Relaxed structures: P-6m2 NbN(10-10) on Fm-3m Li2Se(111)

9 cells of NbN(10-10) on 5 of Li2Se(111), with [1-213] along [10-1]; the film is strained by +2.7% and −1.9% in the plane and −0.1% along its normal. The learned potential PET-MAD placed the film on the substrate, for up to three pairs of terminations. DFT then relaxed up to 6 Å on each side of the interface, with the rest of the substrate held and the rest of the film rigid, and the same atoms of each slab alone.

The interface (60 Li, 45 N, 45 Nb and 30 Se atoms), relaxed in r2SCAN+rVV10:
180
Lattice="4.2101 0 0 -2.105 18.2301 0 0 0 46.08" pbc="T T F"
Li 0.002 0.001 7.126
Li 2.107 3.647 7.126
Li 0.002 7.294 7.126
Li 2.107 10.94 7.126
Li 0.002 14.585 7.126
Se 2.106 1.215 7.799
Se 0.001 4.861 7.799
Se 2.106 8.507 7.799
Se 0.001 12.153 7.799
Se 2.106 15.799 7.799
Li 0.004 2.435 8.696
Li 2.109 6.081 8.696
Li 0.004 9.727 8.696
Li 2.109 13.373 8.696
Li 0.004 17.019 8.696
Li 2.104 1.214 10.388
Li -0.001 4.86 10.388
Li 2.104 8.506 10.388
Li -0.001 12.152 10.388
Li 2.104 15.798 10.388
Se -0.003 2.43 11.259
Se 2.102 6.076 11.259
Se -0.003 9.722 11.259
Se 2.102 13.368 11.259
Se -0.003 17.014 11.259
Li 0 0 12.101
Li 2.105 3.646 12.101
Li 0 7.292 12.101
Li 2.105 10.938 12.101
Li 0 14.584 12.101
Li 0 2.431 13.819
Li 2.105 6.077 13.819
Li 0 9.723 13.819
Li 2.105 13.369 13.819
Li 0 17.015 13.819
Se 0 0 14.679
Se 2.105 3.646 14.679
Se 0 7.292 14.679
Se 2.105 10.938 14.679
Se 0 14.584 14.679
Li 2.105 1.215 15.538
Li 0 4.861 15.538
Li 2.105 8.507 15.538
Li 0 12.153 15.538
Li 2.105 15.799 15.538
Li 0 0 17.257
Li 2.105 3.646 17.257
Li 0 7.292 17.257
Li 2.105 10.938 17.257
Li 0 14.584 17.257
Se 2.105 1.215 18.116
Se 0 4.861 18.116
Se 2.105 8.507 18.116
Se 0 12.153 18.116
Se 2.105 15.799 18.116
Li 0 2.431 18.976
Li 2.105 6.077 18.976
Li 0 9.723 18.976
Li 2.105 13.369 18.976
Li 0 17.015 18.976
Li 2.105 1.215 20.695
Li 0 4.861 20.695
Li 2.105 8.507 20.695
Li 0 12.153 20.695
Li 2.105 15.799 20.695
Se -0.001 2.436 21.527
Se 2.104 6.077 21.548
Se -0.001 9.729 21.533
Se 2.105 13.374 21.577
Se 0 17.012 21.554
Li -0.001 0.019 22.4
Li 2.103 3.638 22.41
Li -0.002 7.3 22.395
Li 2.104 10.954 22.414
Li -0.001 14.577 22.455
Li -0.004 2.424 24.101
Li 2.101 6.135 24.129
Li -0.004 9.703 24.085
Li -0.003 17.052 24.127
Li 2.102 13.378 24.259
Se -0.003 0.084 24.966
Se 2.099 3.618 24.974
Se -0.004 7.333 24.969
Se 2.101 10.915 24.986
Se -0.004 14.609 25.06
Li -0.006 4.852 25.562
Li 2.101 1.166 25.934
Li 2.101 8.589 25.932
Li 2.104 16.014 25.861
Li -0.005 11.817 25.971
N 2.103 0.849 28.054
N 0.003 2.892 28.127
N 2.101 8.909 28.065
N 0.001 11.008 28.064
N 2.105 16.984 28.111
N 2.104 4.923 28.184
N 0.002 6.897 28.209
N 2.108 13.02 28.153
N 0 15.033 28.229
Nb -0.002 0.852 28.679
Nb 2.109 2.881 28.705
Nb -0.008 8.943 28.716
Nb 2.107 10.983 28.667
Nb -0.014 17.044 28.739
Nb 0.008 4.894 28.795
Nb 2.097 6.91 28.77
Nb 0.007 13.007 28.771
Nb 2.108 15.013 28.797
N 1.054 1.854 30.463
N 3.159 3.878 30.505
N 1.055 5.907 30.529
N 3.154 7.945 30.494
N 1.049 9.959 30.453
N -1.048 11.983 30.484
N 1.054 14.002 30.525
N -1.057 16.044 30.518
N 1.049 18.064 30.465
Nb 3.159 1.852 31.321
Nb 1.056 3.873 31.344
Nb 1.048 7.944 31.339
Nb -1.054 9.963 31.319
Nb 1.056 11.974 31.332
Nb 1.05 16.043 31.349
Nb -1.056 18.07 31.325
Nb 3.156 5.909 31.355
Nb -1.052 14.004 31.355
N 2.105 0.844 33.045
N 0 2.87 33.045
N 2.105 4.895 33.045
N 0 6.921 33.045
N 2.105 8.946 33.045
N 0 10.972 33.045
N 2.105 12.998 33.045
N 0 15.023 33.045
N 2.105 17.049 33.045
Nb -0.002 0.845 33.9
Nb 2.103 2.87 33.9
Nb -0.002 4.896 33.9
Nb 2.103 6.922 33.9
Nb -0.002 8.947 33.9
Nb 2.103 10.973 33.9
Nb -0.002 12.998 33.9
Nb 2.103 15.024 33.9
Nb -0.002 17.049 33.9
N 1.048 1.858 35.596
N 3.153 3.884 35.596
N 1.048 5.909 35.596
N 3.153 7.935 35.596
N 1.048 9.96 35.596
N -1.057 11.986 35.596
N 1.048 14.012 35.596
N -1.057 16.037 35.596
N 1.048 18.063 35.596
Nb 3.155 1.858 36.461
Nb 1.05 3.883 36.461
Nb 3.155 5.909 36.461
Nb 1.05 7.934 36.461
Nb -1.056 9.96 36.461
Nb 1.05 11.985 36.461
Nb -1.056 14.011 36.461
Nb 1.05 16.037 36.461
Nb -1.056 18.062 36.461
N 2.105 0.844 38.14
N 0 2.87 38.14
N 2.105 4.895 38.14
N 0 6.921 38.14
N 2.105 8.947 38.14
N 0 10.972 38.14
N 2.105 12.998 38.14
N 0 15.023 38.14
N 2.105 17.049 38.14
Nb 0.002 0.848 38.982
Nb 2.107 2.874 38.982
Nb 0.002 4.899 38.982
Nb 2.107 6.925 38.982
Nb 0.002 8.95 38.982
Nb 2.107 10.976 38.982
Nb 0.002 13.002 38.982
Nb 2.107 15.027 38.982
Nb 0.002 17.053 38.982

The strained slab of P-6m2 NbN(10-10) alone (45 N and 45 Nb atoms), relaxed in r2SCAN+rVV10:
90
Lattice="4.2101 0 0 -2.105 18.2301 0 0 0 24" pbc="T T F"
N 2.103 0.856 6.588
N -0.002 2.882 6.588
N 2.103 4.907 6.588
N -0.002 6.933 6.588
N 2.103 8.958 6.588
N -0.002 10.984 6.588
N 2.103 13.009 6.588
N -0.002 15.035 6.588
N 2.103 17.061 6.588
Nb -0.002 0.856 7.18
Nb 2.103 2.882 7.18
Nb -0.002 4.907 7.18
Nb 2.103 6.933 7.18
Nb -0.002 8.958 7.18
Nb 2.103 10.984 7.18
Nb -0.003 13.01 7.18
Nb 2.103 15.035 7.18
Nb -0.003 17.061 7.18
N 1.05 1.869 8.944
N 3.155 3.894 8.944
N 1.05 5.92 8.944
N 3.155 7.946 8.944
N 1.05 9.971 8.944
N -1.055 11.997 8.944
N 1.05 14.022 8.944
N -1.055 16.048 8.944
N 1.05 18.073 8.944
Nb 3.155 1.869 9.789
Nb 1.05 3.894 9.789
Nb 3.155 5.92 9.789
Nb 1.05 7.946 9.789
Nb -1.055 9.971 9.789
Nb 1.05 11.997 9.789
Nb -1.055 14.022 9.789
Nb 1.05 16.048 9.789
Nb -1.055 18.073 9.789
N 2.103 0.856 11.498
N -0.002 2.882 11.498
N 2.103 4.907 11.498
N -0.002 6.933 11.498
N 2.103 8.958 11.498
N -0.002 10.984 11.498
N 2.103 13.01 11.498
N -0.002 15.035 11.498
N 2.103 17.061 11.498
Nb -0.005 0.857 12.352
Nb 2.1 2.882 12.352
Nb -0.005 4.908 12.352
Nb 2.1 6.933 12.352
Nb -0.005 8.959 12.352
Nb 2.1 10.985 12.352
Nb -0.005 13.01 12.352
Nb 2.1 15.036 12.352
Nb -0.005 17.061 12.352
N 1.046 1.87 14.049
N 3.151 3.896 14.049
N 1.046 5.921 14.049
N 3.151 7.947 14.049
N 1.045 9.972 14.049
N -1.06 11.998 14.049
N 1.045 14.024 14.049
N -1.06 16.049 14.049
N 1.046 18.075 14.049
Nb 3.152 1.869 14.914
Nb 1.047 3.895 14.914
Nb 3.152 5.921 14.914
Nb 1.047 7.946 14.914
Nb -1.058 9.972 14.914
Nb 1.047 11.997 14.914
Nb -1.058 14.023 14.914
Nb 1.047 16.048 14.914
Nb -1.058 18.074 14.914
N 2.102 0.856 16.593
N -0.003 2.882 16.593
N 2.102 4.907 16.593
N -0.003 6.933 16.593
N 2.102 8.958 16.593
N -0.003 10.984 16.593
N 2.102 13.01 16.593
N -0.003 15.035 16.593
N 2.102 17.061 16.593
Nb 0 0.86 17.435
Nb 2.105 2.886 17.435
Nb -0.001 4.911 17.435
Nb 2.105 6.937 17.435
Nb 0 8.962 17.435
Nb 2.105 10.988 17.435
Nb -0.001 13.014 17.435
Nb 2.105 15.039 17.435
Nb -0.001 17.065 17.435
